Relaxed crystal structures

Co2U5Ge2N8 (I4/mmm), relaxed in PBE:
{"group": "I4/mmm", "cell": {"a": 3.795, "c": 31.956}, "sites": [["U", "2a", 0, 0, 0], ["U", "4e", 0, 0, 0.4194], ["U", "4e", 0, 0, 0.1587], ["Co", "4d", 0, 0.5, 0.25], ["Ge", "4e", 0, 0, 0.2913], ["N", "8g", 0, 0.5, 0.0414], ["N", "8g", 0, 0.5, 0.1249]]}
